Relaxed structures from a DFT study of these cases:
- a 2-atom Mn cluster on monolayer WS2
- a single Mn adatom on monolayer WS2
- a 3-atom Mn cluster on monolayer WS2
- a 4-atom Mn cluster on monolayer WS2
- a 5-atom Mn cluster on monolayer WS2
- a 6-atom Mn cluster on monolayer WS2

They can include metastable forms and reference structures, such as a clean host or a free molecule. Learned potentials proposed many of the starting structures, and made any amorphous part.

A slab (Mn5S32W16, net moment 7 μB), relaxed in r2SCAN+rVV10:
53
Lattice="12.6804 0 0 6.3402 10.9816 0 0 0 21.6" pbc="T T F"
S 1.59 0.922 1.984
S 4.752 0.917 1.995
S 7.927 0.912 1.998
S 11.089 0.911 2.001
S 3.174 3.662 2.006
S 6.343 3.66 2.007
S 9.504 3.668 1.992
S 12.689 3.662 1.984
S 4.756 6.408 2.007
S 7.923 6.406 2.005
S 11.087 6.403 1.999
S 14.265 6.402 1.995
S 6.343 9.142 1.994
S 9.502 9.145 1.999
S 12.668 9.144 1.978
S 15.85 9.154 1.998
W 11.095 2.758 3.543
W 14.24 8.242 3.544
W 6.351 10.976 3.545
W 12.672 10.956 3.544
W 15.849 10.98 3.549
W 4.756 2.74 3.566
W 7.943 2.747 3.556
W 14.259 2.741 3.558
W 6.343 5.492 3.57
W 9.505 5.492 3.567
W 12.676 5.489 3.554
W 15.847 5.494 3.566
W 4.764 8.25 3.558
W 7.924 8.231 3.568
W 11.092 8.234 3.56
W 9.506 10.979 3.554
S 1.585 0.912 5.122
S 4.755 0.902 5.115
S 9.521 3.649 5.141
S 3.166 3.658 5.12
S 6.348 3.656 5.127
S 12.677 3.661 5.121
S 4.756 6.413 5.127
S 7.926 6.406 5.136
S 11.097 6.408 5.122
S 14.255 6.412 5.115
S 12.676 9.148 5.125
S 6.335 9.166 5.142
S 9.513 9.152 5.122
S 7.905 0.91 5.155
S 11.181 0.965 5.208
S 15.836 9.136 5.156
Mn 9.553 0.022 6.431
Mn 9.098 2.272 7.383
Mn 17.647 9.562 7.402
Mn 11.638 1.286 7.508
Mn 9.755 0.179 8.882

A slab (Mn5S32W16, net moment 7 μB), relaxed in r2SCAN+rVV10:
53
Lattice="12.6804 0 0 6.3402 10.9816 0 0 0 21.6" pbc="T T F"
S 1.567 0.927 1.999
S 4.763 0.926 1.988
S 7.942 0.922 2.016
S 11.107 0.914 2.03
S 9.517 3.649 2.012
S 3.169 3.655 1.99
S 6.347 3.661 2.016
S 12.67 3.662 2.007
S 4.751 6.395 1.975
S 7.926 6.387 1.978
S 11.092 6.407 1.994
S 14.257 6.407 1.991
S 6.323 9.167 1.962
S 9.525 9.161 1.965
S 12.681 9.159 1.997
S 15.838 9.166 1.984
W 3.167 0.009 3.528
W 6.334 5.508 3.549
W 15.841 5.481 3.547
W 7.908 8.245 3.494
W 17.431 8.238 3.524
W 6.342 0.006 3.563
W 4.745 2.745 3.566
W 7.94 2.751 3.582
W 11.104 2.755 3.585
W 14.26 2.762 3.564
W 9.518 5.483 3.562
W 12.675 5.496 3.563
W 11.097 8.235 3.556
W 14.266 8.236 3.557
W 6.358 10.956 3.559
W 15.859 10.963 3.576
S 4.745 0.905 5.119
S 7.928 0.907 5.136
S 3.168 3.67 5.131
S 6.332 3.668 5.137
S 12.686 3.675 5.14
S 4.721 6.421 5.12
S 11.09 6.416 5.131
S 14.263 6.409 5.119
S 7.957 6.455 5.137
S 15.859 9.133 5.126
S 9.485 9.154 5.091
S 12.68 9.153 5.122
S 1.624 0.938 5.154
S 11.109 0.907 5.165
S 9.515 3.672 5.151
S 6.337 9.001 5.243
Mn 6.487 10.845 6.657
Mn 6.202 5.567 6.948
Mn 6.401 8.309 7.48
Mn 8.714 9.53 7.511
Mn 8.507 6.72 7.643

A slab (Mn5S32W16, net moment 5 μB), relaxed in r2SCAN+rVV10:
53
Lattice="12.6804 0 0 6.3402 10.9816 0 0 0 21.6" pbc="T T F"
S 3.151 3.671 1.947
S 1.589 0.906 1.996
S 4.75 0.9 1.96
S 7.929 0.922 2.001
S 11.098 0.918 1.996
S 6.362 3.659 1.994
S 9.513 3.666 2.017
S 12.666 3.664 2
S 4.752 6.417 1.972
S 7.934 6.417 1.999
S 11.084 6.41 2.019
S 14.262 6.403 2.001
S 6.345 9.146 2.003
S 12.672 9.137 1.989
S 15.852 9.148 1.994
S 9.509 9.152 2.008
W 4.72 2.743 3.49
W 1.596 2.754 3.538
W 3.192 5.484 3.545
W 6.328 5.515 3.539
W 12.666 10.97 3.533
W 3.181 0.001 3.562
W 7.942 2.747 3.578
W 11.096 2.736 3.575
W 9.493 5.496 3.583
W 12.679 5.488 3.569
W 4.753 8.227 3.56
W 7.924 8.24 3.575
W 11.096 8.248 3.577
W 14.266 8.239 3.56
W 6.336 10.976 3.558
W 15.864 10.977 3.554
S 1.582 0.937 5.138
S 7.927 0.873 5.132
S 11.097 0.904 5.137
S 4.795 0.963 5.131
S 3.181 3.628 5.124
S 12.699 3.659 5.126
S 4.758 6.395 5.136
S 7.898 6.404 5.142
S 11.097 6.411 5.138
S 14.281 6.398 5.117
S 15.854 9.144 5.123
S 6.332 9.151 5.131
S 12.687 9.158 5.134
S 6.288 3.671 5.158
S 9.529 3.668 5.168
S 9.51 9.157 5.163
Mn 7.905 2.609 6.849
Mn 3.174 0.246 6.926
Mn 5.84 4.105 7.512
Mn 5.524 1.398 7.591
Mn 3.413 2.957 7.581

A slab (Mn5S32W16, net moment 1 μB), relaxed in r2SCAN+rVV10:
53
Lattice="12.6804 0 0 6.3402 10.9816 0 0 0 21.6" pbc="T T F"
S 1.593 0.929 1.999
S 4.739 0.91 2.018
S 7.916 0.908 2.005
S 11.073 0.926 1.982
S 3.179 3.665 1.999
S 6.344 3.651 1.999
S 9.514 3.656 2.009
S 12.677 3.666 1.996
S 4.757 6.403 1.986
S 7.932 6.399 1.993
S 11.099 6.406 1.991
S 14.27 6.41 1.989
S 6.347 9.136 1.971
S 9.523 9.153 1.995
S 12.692 9.152 1.985
S 15.852 9.156 1.991
W 4.756 8.231 3.545
W 7.936 8.237 3.548
W 11.12 8.239 3.546
W 19 10.98 3.516
W 7.923 2.739 3.568
W 11.105 2.734 3.564
W 4.755 2.753 3.567
W 14.267 2.771 3.553
W 6.341 5.486 3.557
W 9.517 5.495 3.563
W 12.687 5.504 3.555
W 15.852 5.501 3.557
W 14.269 8.239 3.557
W 9.487 10.96 3.559
W 12.674 10.954 3.561
W 15.847 10.978 3.564
S 7.917 0.904 5.127
S 11.103 0.905 5.141
S 3.199 3.684 5.146
S 6.349 3.664 5.13
S 9.513 3.659 5.123
S 12.669 3.69 5.143
S 4.761 6.413 5.12
S 7.923 6.408 5.121
S 11.102 6.416 5.122
S 14.271 6.415 5.123
S 6.343 9.149 5.11
S 12.688 9.142 5.134
S 15.855 9.145 5.119
S 1.499 0.925 5.184
S 4.75 0.923 5.167
S 9.509 9.109 5.201
Mn 3.034 0.027 6.519
Mn 1.631 2.708 6.775
Mn 12.887 0.52 7.19
Mn 7.856 9.278 7.491
Mn 2.252 1.028 8.717

A slab (Mn5S32W16, net moment 7 μB), relaxed in PBEsol:
53
Lattice="12.5852 0 0 6.2926 10.8991 0 0 0 21.4378" pbc="T T F"
S 1.57 0.927 1.946
S 6.277 9.104 1.913
S 9.455 9.101 1.935
S 15.7 9.106 1.935
S 4.734 0.93 1.966
S 7.876 0.928 1.989
S 11.019 0.913 1.985
S 3.149 3.62 1.964
S 6.304 3.641 2.01
S 9.445 3.619 1.992
S 12.573 3.634 1.972
S 4.734 6.319 1.953
S 7.86 6.321 1.958
S 11.006 6.358 1.966
S 14.148 6.358 1.957
S 12.58 9.094 1.965
W 3.139 0.023 3.505
W 6.296 0.008 3.541
W 14.144 2.73 3.532
W 9.447 5.443 3.543
W 15.718 5.435 3.519
W 12.581 5.453 3.535
W 7.846 8.174 3.459
W 11.009 8.177 3.529
W 14.155 8.177 3.526
W 17.284 8.177 3.463
W 6.321 10.892 3.502
W 15.741 10.884 3.541
W 4.711 2.73 3.553
W 7.883 2.732 3.57
W 11.031 2.724 3.559
W 6.301 5.46 3.559
S 1.605 0.917 5.147
S 4.71 0.898 5.102
S 7.878 0.894 5.117
S 3.13 3.639 5.107
S 9.459 3.637 5.134
S 12.594 3.641 5.119
S 4.652 6.4 5.104
S 7.939 6.441 5.142
S 11.015 6.372 5.108
S 14.153 6.362 5.092
S 6.244 8.922 5.135
S 9.397 9.092 5.067
S 12.584 9.082 5.099
S 15.745 9.069 5.086
S 11.053 0.871 5.155
S 6.285 3.617 5.156
Mn 6.426 10.657 6.309
Mn 6.2 5.585 6.552
Mn 8.345 9.418 7.237
Mn 6.305 8.196 7.266
Mn 8.14 6.815 7.554

A slab (Mn5S32W16, net moment 7 μB), relaxed in rev-vdW-DF2:
53
Lattice="12.6932 0 0 6.3466 10.9926 0 0 0 21.6218" pbc="T T F"
S 6.33 9.181 1.946
S 1.581 0.933 1.973
S 4.772 0.933 1.987
S 7.945 0.93 2.011
S 11.114 0.917 2.012
S 3.176 3.653 1.981
S 6.357 3.667 2.018
S 9.528 3.651 2.011
S 12.681 3.665 1.994
S 4.766 6.386 1.968
S 7.935 6.384 1.974
S 11.101 6.415 1.989
S 14.269 6.413 1.979
S 9.533 9.177 1.961
S 12.688 9.172 1.99
S 15.842 9.181 1.965
W 3.167 0.021 3.536
W 15.854 5.484 3.546
W 7.913 8.244 3.497
W 17.437 8.244 3.507
W 6.375 10.986 3.542
W 6.349 0.007 3.573
W 11.123 2.749 3.589
W 4.753 2.753 3.578
W 7.949 2.754 3.595
W 14.271 2.758 3.561
W 6.35 5.509 3.57
W 9.529 5.489 3.573
W 12.689 5.5 3.566
W 11.104 8.247 3.562
W 14.277 8.246 3.558
W 15.876 10.977 3.575
S 4.751 0.91 5.141
S 3.162 3.673 5.144
S 4.708 6.436 5.135
S 11.108 6.426 5.148
S 14.276 6.416 5.131
S 15.876 9.144 5.131
S 9.481 9.166 5.111
S 12.692 9.161 5.141
S 1.624 0.937 5.177
S 7.943 0.906 5.157
S 11.14 0.888 5.19
S 6.34 3.665 5.176
S 9.536 3.668 5.171
S 12.702 3.674 5.156
S 7.984 6.474 5.165
S 6.308 8.996 5.205
Mn 6.507 10.762 6.433
Mn 6.21 5.635 6.811
Mn 6.383 8.324 7.4
Mn 8.5 9.551 7.402
Mn 8.295 6.889 7.682

A slab (Mn5S32W16, net moment 1 μB), relaxed in PBEsol:
53
Lattice="12.5852 0 0 6.2926 10.8991 0 0 0 21.4378" pbc="T T F"
S 1.581 0.92 1.935
S 10.975 0.93 1.949
S 6.287 9.048 1.931
S 4.74 0.911 1.951
S 7.858 0.903 1.979
S 3.155 3.64 1.958
S 6.291 3.628 1.976
S 9.438 3.639 1.98
S 12.579 3.645 1.963
S 7.874 6.349 1.964
S 4.715 6.355 1.963
S 11.019 6.355 1.977
S 14.154 6.365 1.969
S 9.451 9.081 1.96
S 12.591 9.081 1.971
S 15.725 9.082 1.966
W 3.175 0.008 3.489
W 4.704 2.713 3.534
W 7.864 2.721 3.544
W 11.023 2.729 3.538
W 14.164 2.755 3.507
W 6.291 5.453 3.534
W 9.444 5.456 3.546
W 12.603 5.453 3.543
W 15.723 5.457 3.531
W 7.865 8.177 3.51
W 11.028 8.178 3.537
W 14.159 8.177 3.545
W 17.299 8.169 3.529
W 12.576 10.88 3.545
W 15.724 10.89 3.542
W 18.843 10.872 3.465
S 1.509 0.878 5.017
S 7.859 0.901 5.109
S 11.022 0.91 5.102
S 6.289 3.635 5.1
S 9.438 3.636 5.106
S 4.715 6.358 5.101
S 7.862 6.37 5.103
S 11.022 6.364 5.11
S 14.166 6.36 5.116
S 6.299 9.084 5.101
S 12.585 9.077 5.123
S 15.732 9.076 5.11
S 4.731 0.919 5.172
S 12.587 3.629 5.16
S 3.177 3.654 5.164
S 9.449 9.074 5.187
Mn 2.982 0.117 6.249
Mn 1.67 2.528 6.4
Mn 12.708 0.484 6.904
Mn 7.852 9.377 7.137
Mn 2.124 0.976 8.189

A slab (Mn5S32W16, net moment 1 μB), relaxed in rev-vdW-DF2:
53
Lattice="12.6932 0 0 6.3466 10.9926 0 0 0 21.6218" pbc="T T F"
S 6.345 9.131 1.946
S 1.598 0.924 1.972
S 4.769 0.913 1.987
S 7.923 0.913 2.006
S 11.075 0.937 1.972
S 3.182 3.667 1.985
S 6.345 3.651 2
S 9.521 3.664 2.006
S 12.689 3.669 1.989
S 4.759 6.408 1.973
S 7.944 6.404 1.985
S 11.111 6.412 1.994
S 14.278 6.42 1.983
S 9.533 9.166 1.985
S 12.698 9.164 1.989
S 15.86 9.166 1.982
W 3.192 0.005 3.544
W 14.285 2.775 3.55
W 4.756 8.238 3.546
W 7.931 8.253 3.539
W 19.008 10.964 3.499
W 4.744 2.733 3.57
W 7.933 2.744 3.58
W 11.119 2.747 3.574
W 6.343 5.498 3.559
W 9.527 5.501 3.575
W 12.708 5.502 3.565
W 15.866 5.51 3.553
W 11.126 8.25 3.562
W 14.282 8.249 3.567
W 12.682 10.973 3.577
W 15.862 10.987 3.571
S 1.497 0.887 5.108
S 11.125 0.905 5.146
S 6.343 3.668 5.141
S 9.523 3.666 5.149
S 4.76 6.419 5.132
S 7.928 6.423 5.135
S 11.118 6.419 5.144
S 14.289 6.418 5.143
S 6.347 9.159 5.123
S 15.871 9.153 5.14
S 4.765 0.922 5.223
S 7.928 0.906 5.151
S 3.209 3.699 5.185
S 12.695 3.675 5.185
S 9.526 9.148 5.214
S 12.697 9.153 5.16
Mn 2.995 0.098 6.34
Mn 1.729 2.578 6.563
Mn 12.899 0.578 7.165
Mn 7.946 9.486 7.373
Mn 2.357 1.041 8.365

A slab (Mn6S32W16), relaxed in r2SCAN+rVV10:
54
Lattice="12.6804 0 0 6.3402 10.9816 0 0 0 21.6" pbc="T T F"
S 4.784 0.918 1.935
S 9.509 9.129 1.928
S 1.57 0.935 1.966
S 7.949 0.932 2
S 11.098 0.926 2.026
S 6.333 3.647 2.036
S 3.193 3.667 1.997
S 9.512 3.661 2.033
S 12.658 3.678 1.986
S 4.758 6.407 1.996
S 7.923 6.38 1.995
S 11.096 6.409 2.021
S 14.267 6.391 1.998
S 12.687 9.14 1.984
S 6.333 9.163 1.984
S 15.845 9.157 2
W 6.348 0.001 3.53
W 14.244 2.782 3.533
W 7.929 8.233 3.52
W 11.078 8.264 3.54
W 9.535 10.969 3.463
W 0.013 0 3.554
W 4.727 2.686 3.553
W 7.929 2.731 3.591
W 11.116 2.759 3.589
W 3.182 5.502 3.561
W 6.324 5.505 3.572
W 9.502 5.501 3.584
W 12.69 5.483 3.578
W 14.264 8.211 3.556
W 17.429 8.237 3.552
W 15.846 10.976 3.577
S 4.736 0.795 5.145
S 1.663 0.94 5.142
S 7.911 0.899 5.138
S 6.323 3.65 5.15
S 9.517 3.669 5.149
S 4.749 6.421 5.134
S 7.921 6.429 5.13
S 14.272 6.403 5.139
S 6.355 9.123 5.128
S 15.848 9.136 5.125
S 9.448 9.221 5.117
S 12.693 9.173 5.133
S 11.106 0.908 5.156
S 3.126 3.667 5.163
S 12.698 3.661 5.154
S 11.098 6.438 5.154
Mn 4.622 2.6 6.749
Mn 11.098 8.482 6.834
Mn 6.53 10.877 6.842
Mn 2.255 1.403 7.536
Mn 8.766 9.577 7.584
Mn 4.625 0.108 7.712

A slab (Mn6S32W16, net moment 22 μB), relaxed in r2SCAN+rVV10:
54
Lattice="12.6804 0 0 6.3402 10.9816 0 0 0 21.6" pbc="T T F"
S 11.094 6.404 1.947
S 1.582 0.917 1.99
S 4.764 0.917 1.999
S 7.927 0.915 2.008
S 11.095 0.92 2.009
S 3.178 3.655 1.994
S 6.345 3.652 1.999
S 9.515 3.654 2.005
S 12.685 3.669 2.008
S 4.751 6.406 1.997
S 7.921 6.405 1.988
S 14.258 6.402 2.004
S 6.337 9.155 1.997
S 9.514 9.158 1.993
S 12.689 9.154 2.002
S 15.846 9.151 2.007
W 9.536 5.514 3.539
W 7.923 8.236 3.545
W 11.096 8.193 3.538
W 0.004 0.003 3.565
W 3.168 0.021 3.554
W 6.337 0.008 3.568
W 9.508 0 3.572
W 1.603 2.736 3.556
W 4.759 2.743 3.565
W 7.918 2.742 3.569
W 11.103 2.749 3.565
W 3.173 5.474 3.554
W 6.332 5.48 3.554
W 12.637 5.517 3.561
W 4.754 8.234 3.564
W 14.263 8.229 3.562
S 1.587 0.913 5.133
S 4.752 0.916 5.131
S 7.926 0.914 5.138
S 11.1 0.917 5.13
S 3.175 3.657 5.129
S 6.34 3.663 5.131
S 9.52 3.681 5.122
S 12.701 3.672 5.13
S 4.755 6.401 5.122
S 7.925 6.402 5.109
S 14.264 6.384 5.13
S 6.346 9.148 5.12
S 12.669 9.135 5.121
S 15.85 9.147 5.129
S 9.517 9.157 5.107
S 11.053 6.428 5.234
Mn 12.982 5.313 7.255
Mn 10.909 6.521 7.38
Mn 10.286 4.21 7.602
Mn 8.489 6.351 7.606
Mn 12.604 8.206 7.595
Mn 9.834 8.702 7.599

A slab (Mn6S32W16), relaxed in r2SCAN+rVV10:
54
Lattice="12.6804 0 0 6.3402 10.9816 0 0 0 21.6" pbc="T T F"
S 11.07 0.923 1.947
S 7.913 6.363 1.923
S 1.587 0.927 1.982
S 4.77 0.922 1.995
S 7.93 0.922 2.002
S 3.175 3.666 1.989
S 6.348 3.658 2.005
S 9.539 3.682 2.035
S 12.676 3.671 2.014
S 4.752 6.392 1.986
S 11.094 6.408 2.035
S 14.265 6.398 2.01
S 9.521 9.148 1.991
S 12.667 9.142 2.004
S 6.363 9.157 1.998
S 15.84 9.157 1.982
W 3.169 0.01 3.532
W 12.634 0.061 3.526
W 7.957 8.132 3.516
W 17.418 8.228 3.526
W 9.526 0.002 3.559
W 7.93 2.748 3.568
W 11.119 2.694 3.574
W 1.597 2.76 3.556
W 4.747 2.759 3.564
W 3.174 5.479 3.568
W 6.353 5.503 3.553
W 9.452 5.545 3.572
W 12.692 5.489 3.584
W 11.09 8.243 3.584
W 14.265 8.229 3.558
W 12.687 10.975 3.554
S 1.577 0.918 5.104
S 4.757 0.906 5.116
S 7.933 0.915 5.122
S 12.693 3.65 5.135
S 3.17 3.658 5.141
S 6.343 3.669 5.122
S 9.523 3.669 5.116
S 4.767 6.429 5.127
S 14.278 6.411 5.136
S 15.871 9.145 5.116
S 6.347 9.151 5.082
S 11.097 0.879 5.176
S 7.88 6.41 5.198
S 11.102 6.386 5.177
S 9.437 9.181 5.163
S 12.698 9.161 5.167
Mn 11.122 8.27 6.798
Mn 6.655 7.43 7.175
Mn 5.93 9.94 7.426
Mn 10.685 10.839 7.365
Mn 1.733 0.64 7.6
Mn 8.674 9.076 7.571

A slab (Mn6S32W16, net moment 26 μB), relaxed in r2SCAN+rVV10:
54
Lattice="12.6804 0 0 6.3402 10.9816 0 0 0 21.6" pbc="T T F"
S 1.586 0.923 2.006
S 4.753 0.914 1.984
S 7.923 0.92 1.98
S 11.094 0.917 1.991
S 3.171 3.668 2.006
S 6.343 3.657 1.98
S 9.509 3.66 1.979
S 12.687 3.663 2
S 4.75 6.407 2.002
S 7.926 6.403 1.991
S 11.101 6.409 2
S 14.264 6.405 1.992
S 6.335 9.149 2.003
S 9.518 9.149 2.005
S 12.687 9.149 2.006
S 15.849 9.146 2.002
W 6.343 0.018 3.547
W 9.496 0.01 3.546
W 4.772 2.738 3.547
W 7.927 2.746 3.547
W 11.082 2.75 3.547
W 6.342 5.473 3.547
W 9.507 5.477 3.547
W 3.177 0.004 3.562
W 12.676 0.001 3.561
W 14.268 2.754 3.573
W 12.682 5.492 3.557
W 15.843 5.496 3.56
W 7.924 8.232 3.559
W 11.104 8.234 3.572
W 14.266 8.227 3.56
W 17.43 8.233 3.57
S 1.586 0.908 5.123
S 4.761 0.919 5.127
S 7.921 0.926 5.117
S 11.085 0.921 5.113
S 12.674 3.64 5.148
S 6.348 3.651 5.118
S 9.503 3.656 5.119
S 4.781 6.412 5.147
S 7.925 6.396 5.113
S 11.075 6.411 5.148
S 6.347 9.154 5.123
S 9.505 9.155 5.122
S 15.869 9.171 5.147
S 3.184 3.634 5.154
S 14.255 6.4 5.193
S 12.664 9.176 5.154
Mn 12.75 5.531 6.839
Mn 15.767 5.547 6.801
Mn 14.273 8.136 6.799
Mn 15.587 7.17 8.903
Mn 14.308 4.925 9
Mn 13.003 7.185 8.998

A slab (Mn6S32W16, net moment 28 μB), relaxed in r2SCAN+rVV10:
54
Lattice="12.6804 0 0 6.3402 10.9816 0 0 0 21.6" pbc="T T F"
S 1.579 0.918 2
S 4.75 0.911 1.988
S 7.923 0.897 1.977
S 11.094 0.924 2.018
S 9.527 3.648 1.975
S 3.162 3.665 1.999
S 6.337 3.663 1.983
S 12.677 3.663 2.012
S 4.755 6.405 1.999
S 7.929 6.41 1.98
S 11.106 6.402 1.985
S 14.269 6.401 2.01
S 6.333 9.157 1.996
S 9.515 9.16 1.984
S 12.682 9.15 2.001
S 15.858 9.156 2.012
W 4.743 2.738 3.546
W 7.932 2.729 3.521
W 6.343 5.495 3.547
W 9.514 5.479 3.527
W 7.929 8.254 3.542
W 3.169 0 3.556
W 6.334 0.005 3.557
W 9.491 0.011 3.568
W 1.587 2.739 3.567
W 11.096 2.755 3.571
W 3.178 5.487 3.573
W 12.676 5.495 3.568
W 4.764 8.231 3.571
W 11.085 8.236 3.552
W 14.265 8.236 3.567
W 6.348 10.979 3.567
S 1.591 0.912 5.131
S 4.748 0.916 5.118
S 7.911 0.93 5.138
S 6.347 3.631 5.128
S 3.179 3.652 5.13
S 7.953 6.427 5.135
S 11.082 6.404 5.144
S 14.27 6.411 5.133
S 6.352 9.147 5.13
S 9.511 9.156 5.119
S 12.672 9.152 5.119
S 15.847 9.151 5.13
S 11.096 0.889 5.153
S 9.44 3.683 5.159
S 12.709 3.68 5.161
S 4.774 6.395 5.151
Mn 11.106 2.791 6.79
Mn 6.659 5.266 6.963
Mn 9.517 5.345 7.057
Mn 8.294 3.001 7.447
Mn 10.317 3.733 9.08
Mn 7.946 4.985 9.303

A slab (Mn6S32W16), relaxed in r2SCAN+rVV10:
54
Lattice="12.6804 0 0 6.3402 10.9816 0 0 0 21.6" pbc="T T F"
S 4.794 0.92 1.915
S 1.564 0.928 1.96
S 7.947 0.931 2.005
S 11.101 0.927 2.027
S 6.325 3.648 2.039
S 3.189 3.67 1.984
S 9.508 3.662 2.031
S 12.662 3.676 1.992
S 4.762 6.413 1.993
S 7.925 6.373 1.985
S 11.088 6.405 2.016
S 14.266 6.396 1.993
S 9.507 9.134 1.957
S 12.684 9.145 1.985
S 6.327 9.163 1.986
S 15.849 9.162 1.994
W 3.213 0.036 3.463
W 6.338 0.007 3.537
W 4.714 2.674 3.548
W 14.264 2.768 3.528
W 7.905 8.207 3.522
W 11.095 8.247 3.547
W 7.929 2.732 3.591
W 11.11 2.76 3.589
W 3.188 5.502 3.552
W 6.331 5.513 3.571
W 9.499 5.501 3.588
W 12.687 5.494 3.573
W 14.269 8.222 3.551
W 17.424 8.244 3.555
W 6.356 10.976 3.557
W 15.851 10.973 3.579
S 1.668 0.943 5.137
S 7.914 0.902 5.14
S 6.314 3.648 5.147
S 12.704 3.662 5.139
S 4.747 6.418 5.134
S 7.918 6.421 5.145
S 14.278 6.406 5.129
S 6.35 9.118 5.136
S 15.845 9.14 5.134
S 9.451 9.208 5.086
S 12.697 9.169 5.132
S 4.741 0.79 5.174
S 11.109 0.915 5.163
S 3.12 3.67 5.166
S 9.511 3.667 5.155
S 11.097 6.429 5.165
Mn 4.606 2.619 6.739
Mn 11.106 8.472 6.836
Mn 6.516 10.896 6.799
Mn 2.237 1.431 7.549
Mn 8.764 9.589 7.529
Mn 4.614 0.12 7.684

A slab (Mn6S32W16, net moment 4 μB), relaxed in r2SCAN+rVV10:
54
Lattice="12.6804 0 0 6.3402 10.9816 0 0 0 21.6" pbc="T T F"
S 1.584 0.912 2.001
S 4.758 0.916 1.996
S 7.929 0.92 1.988
S 11.096 0.918 1.996
S 3.174 3.648 1.99
S 6.346 3.661 1.988
S 9.515 3.663 1.993
S 12.689 3.651 1.992
S 4.765 6.409 1.989
S 7.928 6.405 1.997
S 11.093 6.419 1.992
S 14.254 6.399 2.001
S 6.335 9.148 2.007
S 9.507 9.152 2.001
S 12.671 9.161 1.99
S 15.857 9.158 1.989
W 3.193 5.476 3.535
W 12.644 5.469 3.536
W 14.264 8.264 3.535
W 3.172 0.001 3.566
W 6.349 0.011 3.555
W 9.504 0.009 3.557
W 12.675 0.001 3.565
W 1.587 2.743 3.565
W 4.769 2.747 3.555
W 7.93 2.748 3.556
W 11.098 2.745 3.559
W 6.345 5.481 3.557
W 9.512 5.492 3.559
W 7.924 8.231 3.566
W 11.094 8.24 3.565
W 17.42 8.227 3.564
S 1.584 0.907 5.131
S 4.764 0.921 5.123
S 7.928 0.926 5.126
S 11.091 0.918 5.127
S 3.177 3.642 5.143
S 6.351 3.657 5.126
S 9.511 3.661 5.124
S 4.768 6.404 5.148
S 7.926 6.4 5.126
S 14.268 6.408 5.113
S 6.337 9.15 5.123
S 9.503 9.154 5.132
S 12.668 9.167 5.143
S 15.855 9.164 5.147
S 12.686 3.617 5.181
S 11.061 6.432 5.179
Mn 12.769 5.541 6.568
Mn 15.672 5.569 6.755
Mn 14.245 8.042 6.757
Mn 14.104 4.717 8.637
Mn 12.726 7.104 8.64
Mn 15.439 7.078 8.888

A slab (Mn6S32W16, net moment 6 μB), relaxed in r2SCAN+rVV10:
54
Lattice="12.6804 0 0 6.3402 10.9816 0 0 0 21.6" pbc="T T F"
S 1.585 0.914 1.983
S 4.748 0.911 1.971
S 7.93 0.904 1.979
S 11.099 0.919 2.003
S 3.163 3.666 1.987
S 6.334 3.671 1.979
S 9.501 3.656 2
S 12.681 3.668 2.002
S 4.757 6.407 1.999
S 7.931 6.408 2.005
S 11.1 6.403 2.003
S 14.267 6.407 2.005
S 12.681 9.142 1.987
S 6.346 9.155 1.993
S 9.509 9.153 1.983
S 15.852 9.151 1.998
W 3.173 0.002 3.549
W 6.325 0.002 3.538
W 4.749 2.732 3.538
W 7.897 2.729 3.509
W 0.016 0 3.554
W 9.509 0.002 3.553
W 1.59 2.734 3.552
W 11.097 2.749 3.558
W 3.174 5.487 3.565
W 6.343 5.488 3.554
W 9.513 5.49 3.56
W 12.681 5.492 3.57
W 4.763 8.24 3.564
W 11.087 8.247 3.552
W 14.265 8.241 3.565
W 7.934 8.252 3.553
S 1.599 0.911 5.121
S 4.752 0.913 5.115
S 11.104 0.898 5.147
S 3.178 3.648 5.116
S 4.76 6.404 5.131
S 14.278 6.413 5.124
S 6.35 9.157 5.125
S 9.514 9.166 5.121
S 12.673 9.163 5.115
S 15.852 9.156 5.131
S 7.89 0.886 5.191
S 6.298 3.643 5.19
S 9.493 3.648 5.191
S 12.71 3.678 5.154
S 7.914 6.425 5.151
S 11.125 6.423 5.157
Mn 7.942 2.753 6.32
Mn 11.079 2.954 6.847
Mn 9.663 5.373 6.827
Mn 9.425 0.954 7.269
Mn 7.11 4.935 7.265
Mn 9.177 3.479 8.503

A slab (Mn6S32W16, net moment 4 μB), relaxed in PBEsol:
54
Lattice="12.5852 0 0 6.2926 10.8991 0 0 0 21.4378" pbc="T T F"
S 1.528 0.937 1.886
S 4.762 0.947 1.91
S 9.438 9.037 1.887
S 6.267 9.086 1.936
S 12.594 9.054 1.94
S 7.919 0.933 1.97
S 11.011 0.918 1.996
S 3.179 3.65 1.955
S 6.292 3.623 2.021
S 9.433 3.631 2.022
S 12.542 3.666 1.968
S 7.858 6.296 1.968
S 10.999 6.348 1.999
S 4.733 6.356 1.977
S 14.151 6.352 1.975
S 15.724 9.09 1.972
W 3.136 0.009 3.379
W 4.701 2.705 3.546
W 14.149 2.752 3.472
W 3.156 5.463 3.534
W 7.845 8.152 3.471
W 11.005 8.194 3.505
W 14.157 8.164 3.539
W 17.291 8.19 3.53
W 6.315 10.889 3.499
W 12.619 10.888 3.473
W 7.864 2.705 3.582
W 11.026 2.727 3.574
W 6.28 5.45 3.571
W 9.427 5.456 3.579
W 12.587 5.464 3.564
W 15.749 10.883 3.56
S 9.334 9.163 5.023
S 4.728 0.743 5.093
S 7.856 0.875 5.115
S 1.674 0.965 5.06
S 9.442 3.628 5.142
S 12.613 3.624 5.113
S 3.078 3.657 5.125
S 4.707 6.378 5.117
S 7.856 6.391 5.119
S 14.166 6.366 5.119
S 12.594 9.119 5.116
S 15.736 9.073 5.123
S 11.077 0.887 5.185
S 6.264 3.613 5.18
S 11.006 6.401 5.165
S 6.319 9.046 5.155
Mn 6.578 10.865 6.311
Mn 4.525 2.516 6.428
Mn 10.849 8.459 6.462
Mn 4.294 0.085 7.185
Mn 8.598 9.603 7.229
Mn 2.294 1.366 7.269
